Relaxed structures: P-6m2 WN(10-10) on P4mm PbTiO3(100)

2 cells of WN(10-10) on 1 of PbTiO3(100), with [1-213] along [010]; the film is strained by +2.1% and −4.0% in the plane and +1.3% along its normal. The learned potential PET-MAD placed the film on the substrate, for up to three pairs of terminations. DFT then relaxed up to 6 Å on each side of the interface, with the rest of the substrate held and the rest of the film rigid, and the same atoms of each slab alone.

The interface (10 N, 15 O, 5 Pb, 5 Ti and 10 W atoms), relaxed in r2SCAN+rVV10:
45
Lattice="3.8953 0 0 0 4.1329 0 0 0 43.2" pbc="T T F"
O 1.945 2.581 6.595
Pb 0.01 3.959 6.606
Ti 1.952 2.214 8.442
O 1.941 0.439 8.455
O 3.893 2.579 8.474
O 1.944 2.558 10.447
Pb 0.008 4.118 10.47
O 1.948 0.443 12.38
Ti 1.948 2.231 12.38
O 0 2.542 12.38
Pb 0 0.016 14.328
O 1.948 2.542 14.328
O 1.948 0.443 16.276
Ti 1.948 2.231 16.276
O 0 2.542 16.276
Pb 0 0.016 18.223
O 1.948 2.542 18.223
Ti 1.947 2.228 20.147
O 1.948 0.456 20.167
O 0 2.545 20.171
O 1.948 2.531 22.113
Pb 3.893 0.052 22.209
O 1.947 0.427 23.995
Ti 1.944 2.203 23.969
O 3.895 2.474 24.135
N 0.003 0.413 26.145
N 1.949 2.472 26.082
W 1.952 0.403 26.794
W 0 2.485 26.764
N 0.974 1.46 28.439
N 2.928 3.496 28.445
W 2.923 1.44 29.215
W 0.98 3.513 29.219
N 0.002 0.407 30.879
N 1.949 2.473 30.879
W 1.951 0.41 31.726
W 0.003 2.477 31.726
N 0.976 1.441 33.362
N 2.923 3.508 33.362
W 2.922 1.445 34.228
W 0.975 3.511 34.228
N 3.894 0.41 35.879
N 1.946 2.476 35.879
W 1.946 0.413 36.62
W 3.893 2.479 36.62

The strained slab of P-6m2 WN(10-10) alone (10 N and 10 W atoms), relaxed in r2SCAN+rVV10:
20
Lattice="3.8953 0 0 0 4.1329 0 0 0 24" pbc="T T F"
N 3.893 0.422 6.706
N 1.945 2.488 6.706
W 1.945 0.421 7.431
W 3.893 2.488 7.431
N 0.971 1.454 9.094
N 2.919 3.521 9.094
W 2.919 1.454 9.886
W 0.972 3.52 9.886
N 3.891 0.419 11.534
N 1.943 2.485 11.534
W 1.945 0.422 12.381
W 3.892 2.489 12.381
N 0.969 1.453 14.017
N 2.917 3.52 14.017
W 2.916 1.457 14.883
W 0.969 3.523 14.883
N 3.888 0.422 16.534
N 1.94 2.488 16.534
W 1.94 0.425 17.275
W 3.887 2.491 17.275

The interface (10 N, 15 O, 5 Pb, 5 Ti and 10 W atoms), relaxed in r2SCAN+rVV10:
45
Lattice="3.8953 0 0 0 4.1329 0 0 0 44.8" pbc="T T F"
O 0.003 2.51 7.025
O 1.948 0.468 7.136
Ti 1.946 2.236 7.214
Pb 0 0.076 8.879
O 1.948 2.512 9.024
O 1.946 0.462 10.989
Ti 1.941 2.227 11.009
O 0.001 2.549 10.986
Pb 0 0.016 12.923
O 1.948 2.542 12.923
O 1.948 0.443 14.87
Ti 1.948 2.231 14.87
O 0 2.542 14.87
Pb 0 0.016 16.818
O 1.948 2.542 16.818
O 1.948 0.443 18.766
Ti 1.948 2.231 18.766
O 0 2.542 18.766
O 1.947 2.553 20.701
Pb 0 4.129 20.683
O 1.947 0.438 22.68
Ti 1.947 2.22 22.698
O 3.895 2.567 22.66
Pb 3.892 3.986 24.527
O 1.947 2.588 24.557
N 0.002 2.58 27.143
N 1.948 0.502 27.155
W 1.949 2.575 27.847
W 0 0.516 27.886
N 2.917 1.553 29.53
N 0.979 3.6 29.528
W 0.972 1.541 30.318
W 2.925 3.611 30.316
N 1.946 0.509 31.968
N 3.894 2.575 31.968
W 0 0.512 32.816
W 1.948 2.579 32.816
N 2.92 1.543 34.451
N 0.972 3.61 34.451
W 0.972 1.547 35.317
W 2.919 3.613 35.317
N 1.943 0.512 36.968
N 3.89 2.578 36.968
W 3.89 0.515 37.709
W 1.943 2.581 37.709

The slab of P4mm PbTiO3(100) alone (15 O, 5 Pb and 5 Ti atoms), relaxed in r2SCAN+rVV10:
25
Lattice="3.8953 0 0 0 4.1329 0 0 0 30.72" pbc="T T F"
O 0.003 2.51 6.597
O 1.948 0.468 6.707
Ti 1.946 2.236 6.785
Pb 0 0.076 8.45
O 1.948 2.512 8.595
O 1.946 0.462 10.56
Ti 1.941 2.227 10.58
O 0.001 2.549 10.558
Pb 0 0.016 12.494
O 1.948 2.542 12.494
O 1.948 0.443 14.441
Ti 1.948 2.231 14.441
O 0 2.542 14.441
Pb 0 0.016 16.389
O 1.948 2.542 16.389
O 1.948 0.443 18.337
Ti 1.948 2.231 18.337
O 0 2.542 18.337
Pb 0.003 4.125 20.246
O 1.947 2.554 20.272
O 0 2.575 22.238
O 1.946 0.432 22.268
Ti 1.951 2.215 22.274
O 1.948 2.571 24.122
Pb 0.007 3.96 24.106
